Relaxed structures from a DFT study of H2O adsorbed on 4H-SiC(000-1), with one H on each top C atom

They can include metastable forms and reference structures, such as a clean host or a free molecule. Learned potentials proposed many of the starting structures, and made any amorphous part.

A slab (C48H26OSi48), relaxed in r2SCAN+rVV10 with the first 36 atoms held:
123
Lattice="10.6518 0 0 -5.3259 9.2248 0 0 0 28" pbc="T T F"
H 0 0 5
H 5.326 0 5
H 2.663 1.537 5
H 7.989 1.537 5
H 0 3.075 5
H 5.326 3.075 5
H -2.663 4.612 5
H 2.663 4.612 5
H 0 6.15 5
H 5.326 6.15 5
H -2.663 7.687 5
H 2.663 7.687 5
Si 0 0 6.491
Si 5.326 0 6.491
Si 2.663 1.537 6.491
Si 7.989 1.537 6.491
Si 0 3.075 6.491
Si 5.326 3.075 6.491
Si -2.663 4.612 6.491
Si 2.663 4.612 6.491
Si 0 6.15 6.491
Si 5.326 6.15 6.491
Si -2.663 7.687 6.491
Si 2.663 7.687 6.491
C 3.551 0 7.114
C 8.877 0 7.114
C 0.888 1.537 7.114
C 6.213 1.537 7.114
C -1.775 3.075 7.114
C 3.551 3.075 7.114
C 0.888 4.612 7.114
C 6.213 4.612 7.114
C -1.775 6.15 7.114
C 3.551 6.15 7.114
C -4.438 7.687 7.114
C 0.888 7.687 7.114
Si 3.551 0 9.004
Si 8.877 0 9.005
Si 0.888 1.537 9.005
Si 6.214 1.537 9.005
Si -1.775 3.075 9.005
Si 3.551 3.075 9.005
Si 0.888 4.612 9.005
Si 6.214 4.612 9.005
Si -1.775 6.15 9.005
Si 3.551 6.15 9.004
Si -4.438 7.687 9.005
Si 0.888 7.687 9.005
C 0 0 9.64
C 5.326 0 9.639
C 2.663 1.537 9.639
C 7.989 1.538 9.64
C 0 3.075 9.64
C 5.326 3.075 9.64
C -2.663 4.612 9.64
C 2.663 4.612 9.639
C 0 6.149 9.64
C 5.326 6.15 9.639
C -2.663 7.687 9.639
C 2.663 7.687 9.639
Si 0 0 11.523
Si 5.326 0 11.522
Si 2.663 1.537 11.522
Si 7.989 1.537 11.523
Si 0 3.074 11.523
Si 5.326 3.075 11.524
Si -2.663 4.612 11.523
Si 2.663 4.612 11.522
Si 0 6.15 11.523
Si 5.325 6.15 11.522
Si -2.663 7.688 11.522
Si 2.663 7.687 11.522
C -3.551 6.15 12.15
C 1.775 0 12.153
C 7.101 -0.001 12.15
C -0.888 1.538 12.155
C 4.439 1.537 12.153
C 1.776 3.075 12.15
C 7.102 3.075 12.156
C -0.888 4.612 12.156
C 4.438 4.612 12.153
C 1.775 6.149 12.153
C -0.888 7.687 12.153
C 4.438 7.687 12.153
Si 1.775 0 14.044
Si -0.886 1.535 14.047
Si 4.437 1.536 14.044
Si 1.776 3.074 14.04
Si 7.098 3.071 14.047
Si -0.883 4.613 14.047
Si 4.437 4.612 14.044
Si -3.553 6.153 14.037
Si 1.776 6.15 14.044
Si -0.887 7.688 14.044
Si 4.438 7.688 14.044
Si 1.775 9.223 14.04
C 5.327 0 14.64
C 2.662 1.538 14.64
C 7.988 1.534 14.641
C 0.003 3.074 14.642
C 5.324 3.075 14.643
C -2.664 4.614 14.641
C 2.662 4.612 14.64
C 5.327 6.149 14.639
C 0.001 6.151 14.643
C -2.663 7.686 14.639
C 2.663 7.688 14.64
C -5.325 9.224 14.642
H -0.002 0.003 15.743
H 5.331 0 15.741
H 2.659 1.541 15.741
H 7.978 1.501 15.742
H 0.038 3.068 15.742
H 5.321 3.072 15.744
H 2.66 4.609 15.741
H -2.691 4.664 15.741
H 0.004 6.151 15.744
H 5.328 6.152 15.74
H -2.666 7.686 15.74
H 2.662 7.692 15.741
H -1.833 3.174 16.819
O -1.653 2.897 17.724
H 8.527 3.533 18.269

A slab (C48H26OSi48), relaxed in r2SCAN+rVV10 with the first 36 atoms held:
123
Lattice="10.6518 0 0 -5.3259 9.2248 0 0 0 28" pbc="T T F"
H 0 0 5
H 5.326 0 5
H 2.663 1.537 5
H 7.989 1.537 5
H 0 3.075 5
H 5.326 3.075 5
H -2.663 4.612 5
H 2.663 4.612 5
H 0 6.15 5
H 5.326 6.15 5
H -2.663 7.687 5
H 2.663 7.687 5
Si 0 0 6.491
Si 5.326 0 6.491
Si 2.663 1.537 6.491
Si 7.989 1.537 6.491
Si 0 3.075 6.491
Si 5.326 3.075 6.491
Si -2.663 4.612 6.491
Si 2.663 4.612 6.491
Si 0 6.15 6.491
Si 5.326 6.15 6.491
Si -2.663 7.687 6.491
Si 2.663 7.687 6.491
C 3.551 0 7.114
C 8.877 0 7.114
C 0.888 1.537 7.114
C 6.213 1.537 7.114
C -1.775 3.075 7.114
C 3.551 3.075 7.114
C 0.888 4.612 7.114
C 6.213 4.612 7.114
C -1.775 6.15 7.114
C 3.551 6.15 7.114
C -4.438 7.687 7.114
C 0.888 7.687 7.114
Si 3.551 0 9.005
Si 8.877 0 9.005
Si 0.888 1.537 9.005
Si 6.214 1.537 9.005
Si -1.775 3.075 9.005
Si 3.551 3.075 9.005
Si 0.888 4.612 9.005
Si 6.214 4.612 9.005
Si 3.551 6.15 9.005
Si -1.775 6.15 9.005
Si -4.438 7.687 9.005
Si 0.888 7.687 9.005
C 0 0 9.64
C 5.326 0 9.639
C 2.663 1.538 9.64
C 7.989 1.537 9.64
C 0 3.074 9.64
C 5.326 3.075 9.639
C -2.663 4.612 9.639
C 2.663 4.612 9.64
C 0 6.15 9.639
C 5.326 6.149 9.639
C -2.663 7.687 9.64
C 2.663 7.687 9.639
Si 0.001 0 11.523
Si 5.326 0 11.522
Si 2.663 1.537 11.523
Si 7.989 1.537 11.523
Si 0 3.074 11.523
Si 5.326 3.075 11.522
Si -2.664 4.612 11.522
Si 2.663 4.612 11.523
Si 5.326 6.149 11.522
Si 0 6.151 11.522
Si -2.663 7.687 11.523
Si 2.663 7.687 11.522
C -0.888 4.613 12.15
C 1.775 0 12.155
C 7.101 0 12.153
C -0.887 1.538 12.156
C 4.439 1.537 12.15
C 1.775 3.074 12.156
C 7.102 3.075 12.153
C 4.438 4.612 12.153
C -3.551 6.15 12.153
C 1.775 6.15 12.153
C -0.888 7.687 12.153
C 4.438 7.686 12.15
Si 4.44 1.537 14.04
Si 9.761 1.534 14.047
Si 1.78 3.076 14.047
Si 7.101 3.075 14.044
Si -0.89 4.616 14.037
Si 4.44 4.612 14.044
Si -3.551 6.15 14.044
Si 1.776 6.15 14.044
Si -0.888 7.688 14.044
Si 4.438 7.686 14.04
Si -3.549 9.222 14.047
Si 1.775 9.224 14.044
C 5.326 0 14.64
C 2.666 1.536 14.641
C 7.987 1.537 14.643
C -0.001 3.077 14.641
C 5.325 3.074 14.64
C -2.662 4.612 14.639
C 2.664 4.614 14.643
C 0 6.149 14.639
C 5.326 6.15 14.64
C -2.662 7.686 14.642
C 2.664 7.687 14.64
C 5.325 9.222 14.641
H 5.322 0.003 15.741
H 2.701 1.529 15.742
H 7.985 1.534 15.744
H -0.028 3.123 15.742
H 5.323 3.071 15.741
H -2.661 4.614 15.74
H 2.668 4.614 15.744
H -0.003 6.149 15.74
H 5.325 6.155 15.741
H -2.665 7.691 15.743
H 2.668 7.688 15.741
H 5.314 9.188 15.742
H 0.839 1.623 16.829
O 1.001 1.332 17.733
H 0.622 2.025 18.28

A slab (C48H26OSi48), relaxed in r2SCAN+rVV10 with the first 36 atoms held:
123
Lattice="10.6518 0 0 -5.3259 9.2248 0 0 0 28" pbc="T T F"
H 0 0 5
H 5.326 0 5
H 2.663 1.537 5
H 7.989 1.537 5
H 0 3.075 5
H 5.326 3.075 5
H -2.663 4.612 5
H 2.663 4.612 5
H 0 6.15 5
H 5.326 6.15 5
H -2.663 7.687 5
H 2.663 7.687 5
Si 0 0 6.491
Si 5.326 0 6.491
Si 2.663 1.537 6.491
Si 7.989 1.537 6.491
Si 0 3.075 6.491
Si 5.326 3.075 6.491
Si -2.663 4.612 6.491
Si 2.663 4.612 6.491
Si 0 6.15 6.491
Si 5.326 6.15 6.491
Si -2.663 7.687 6.491
Si 2.663 7.687 6.491
C 3.551 0 7.114
C 8.877 0 7.114
C 0.888 1.537 7.114
C 6.213 1.537 7.114
C -1.775 3.075 7.114
C 3.551 3.075 7.114
C 0.888 4.612 7.114
C 6.213 4.612 7.114
C -1.775 6.15 7.114
C 3.551 6.15 7.114
C -4.438 7.687 7.114
C 0.888 7.687 7.114
Si 3.551 0 9.005
Si 8.877 0 9.005
Si 0.888 1.537 9.004
Si 6.214 1.537 9.005
Si -1.775 3.075 9.005
Si 3.551 3.075 9.005
Si 0.888 4.612 9.005
Si 6.214 4.612 9.005
Si -1.775 6.15 9.005
Si 3.551 6.15 9.005
Si -4.438 7.687 9.005
Si 0.888 7.687 9.005
C 0 0 9.639
C 5.326 -0.001 9.64
C 2.663 1.538 9.639
C 7.989 1.537 9.64
C 0 3.075 9.639
C 5.326 3.075 9.639
C -2.663 4.612 9.639
C 2.663 4.613 9.64
C 5.326 6.15 9.639
C 0 6.15 9.64
C -2.662 7.687 9.64
C 2.663 7.687 9.64
Si 0 0 11.522
Si 5.327 0 11.523
Si 2.663 1.538 11.522
Si 7.989 1.537 11.523
Si 0 3.074 11.522
Si 5.326 3.076 11.522
Si -2.664 4.612 11.522
Si 2.663 4.612 11.523
Si 0.001 6.15 11.524
Si 5.326 6.15 11.522
Si -2.663 7.687 11.524
Si 2.663 7.688 11.523
C 4.438 1.538 12.15
C 1.776 0 12.153
C 7.101 0 12.155
C -0.887 1.538 12.153
C 1.775 3.075 12.153
C 7.101 3.075 12.153
C -0.888 4.612 12.15
C 4.439 4.613 12.153
C -3.55 6.15 12.153
C 1.775 6.15 12.155
C -0.887 7.687 12.157
C 4.439 7.687 12.15
Si 1.774 0.001 14.044
Si 7.105 0.002 14.047
Si -0.888 1.538 14.045
Si 4.437 1.54 14.038
Si 1.776 3.075 14.044
Si 7.101 3.075 14.045
Si -0.889 4.61 14.039
Si 4.439 4.613 14.045
Si 1.779 6.148 14.047
Si 7.1 6.149 14.044
Si -0.89 7.688 14.048
Si 4.439 7.688 14.039
C -0.001 0 14.639
C 5.325 0.003 14.641
C 2.664 1.538 14.639
C 7.99 1.539 14.643
C 0 3.076 14.64
C 5.326 3.075 14.639
C -2.662 4.613 14.639
C 2.664 4.611 14.643
C 0 6.148 14.642
C 5.325 6.151 14.639
C -2.665 7.688 14.643
C 2.666 7.688 14.641
H 5.315 0.048 15.741
H 2.667 1.539 15.74
H 7.988 1.534 15.743
H -0.002 3.078 15.741
H 5.324 3.071 15.74
H -2.66 4.611 15.741
H 2.664 4.614 15.744
H -0.013 6.102 15.742
H 5.321 6.154 15.74
H -2.671 7.688 15.744
H 2.706 7.688 15.741
H 5.321 9.221 15.74
H 0.845 7.688 16.812
O 1.104 7.767 17.736
H 0.28 7.683 18.224

A slab (C48H26OSi48), relaxed in r2SCAN+rVV10 with the first 36 atoms held:
123
Lattice="10.6518 0 0 -5.3259 9.2248 0 0 0 28" pbc="T T F"
H 0 0 5
H 5.326 0 5
H 2.663 1.537 5
H 7.989 1.537 5
H 0 3.075 5
H 5.326 3.075 5
H -2.663 4.612 5
H 2.663 4.612 5
H 0 6.15 5
H 5.326 6.15 5
H -2.663 7.687 5
H 2.663 7.687 5
Si 0 0 6.491
Si 5.326 0 6.491
Si 2.663 1.537 6.491
Si 7.989 1.537 6.491
Si 0 3.075 6.491
Si 5.326 3.075 6.491
Si -2.663 4.612 6.491
Si 2.663 4.612 6.491
Si 0 6.15 6.491
Si 5.326 6.15 6.491
Si -2.663 7.687 6.491
Si 2.663 7.687 6.491
C 3.551 0 7.114
C 8.877 0 7.114
C 0.888 1.537 7.114
C 6.213 1.537 7.114
C -1.775 3.075 7.114
C 3.551 3.075 7.114
C 0.888 4.612 7.114
C 6.213 4.612 7.114
C -1.775 6.15 7.114
C 3.551 6.15 7.114
C -4.438 7.687 7.114
C 0.888 7.687 7.114
Si 3.551 0 9.005
Si 8.877 0 9.005
Si 0.888 1.537 9.005
Si 6.214 1.537 9.005
Si -1.775 3.075 9.005
Si 3.551 3.075 9.005
Si 0.888 4.612 9.005
Si 6.214 4.612 9.005
Si -1.775 6.15 9.005
Si 3.551 6.15 9.005
Si -4.438 7.687 9.005
Si 0.888 7.687 9.005
C 0 0 9.64
C 5.326 0 9.639
C 2.663 1.538 9.639
C 7.989 1.537 9.639
C 0 3.075 9.639
C 5.326 3.075 9.639
C -2.663 4.612 9.639
C 2.663 4.612 9.639
C 0 6.15 9.639
C 5.326 6.15 9.64
C -2.663 7.687 9.639
C 2.663 7.687 9.64
Si 0 0 11.523
Si 5.325 0 11.523
Si 2.663 1.537 11.522
Si 7.989 1.538 11.522
Si 0 3.075 11.523
Si 5.326 3.075 11.523
Si -2.663 4.613 11.522
Si 2.663 4.612 11.522
Si 0 6.15 11.523
Si 5.326 6.149 11.523
Si -2.663 7.687 11.522
Si 2.663 7.687 11.523
C 1.776 0 12.152
C 7.101 0 12.152
C -0.888 1.538 12.153
C 4.438 1.537 12.153
C 1.776 3.075 12.153
C 7.101 3.075 12.153
C -0.888 4.612 12.153
C 4.438 4.612 12.153
C -3.55 6.15 12.152
C 1.776 6.149 12.152
C -0.887 7.687 12.154
C 4.438 7.687 12.155
Si 1.776 -0.001 14.043
Si 7.099 0.003 14.042
Si -0.886 1.537 14.044
Si 4.438 1.538 14.044
Si 1.775 3.074 14.044
Si 7.101 3.076 14.044
Si -0.888 4.612 14.044
Si 4.439 4.612 14.044
Si 1.774 6.147 14.042
Si -3.55 6.15 14.043
Si -0.89 7.687 14.045
Si 4.443 7.687 14.046
C 0.002 0.002 14.641
C 5.326 0 14.641
C 2.663 1.537 14.64
C 7.989 1.537 14.64
C 0 3.075 14.641
C 5.326 3.075 14.641
C -2.663 4.613 14.64
C 2.664 4.612 14.64
C 0 6.15 14.641
C 5.327 6.148 14.641
C -2.664 7.687 14.64
C 2.662 7.687 14.64
H 0.024 0.012 15.741
H 5.325 0.001 15.742
H 2.66 1.534 15.741
H 7.99 1.539 15.742
H 0 3.073 15.742
H 5.327 3.077 15.742
H 2.664 4.611 15.742
H 7.986 4.616 15.741
H -0.001 6.148 15.742
H 5.346 6.143 15.742
H -2.675 7.687 15.742
H 2.62 7.686 15.742
H 4.273 7.721 17.145
O 4.93 7.699 17.848
H 4.417 7.603 18.654
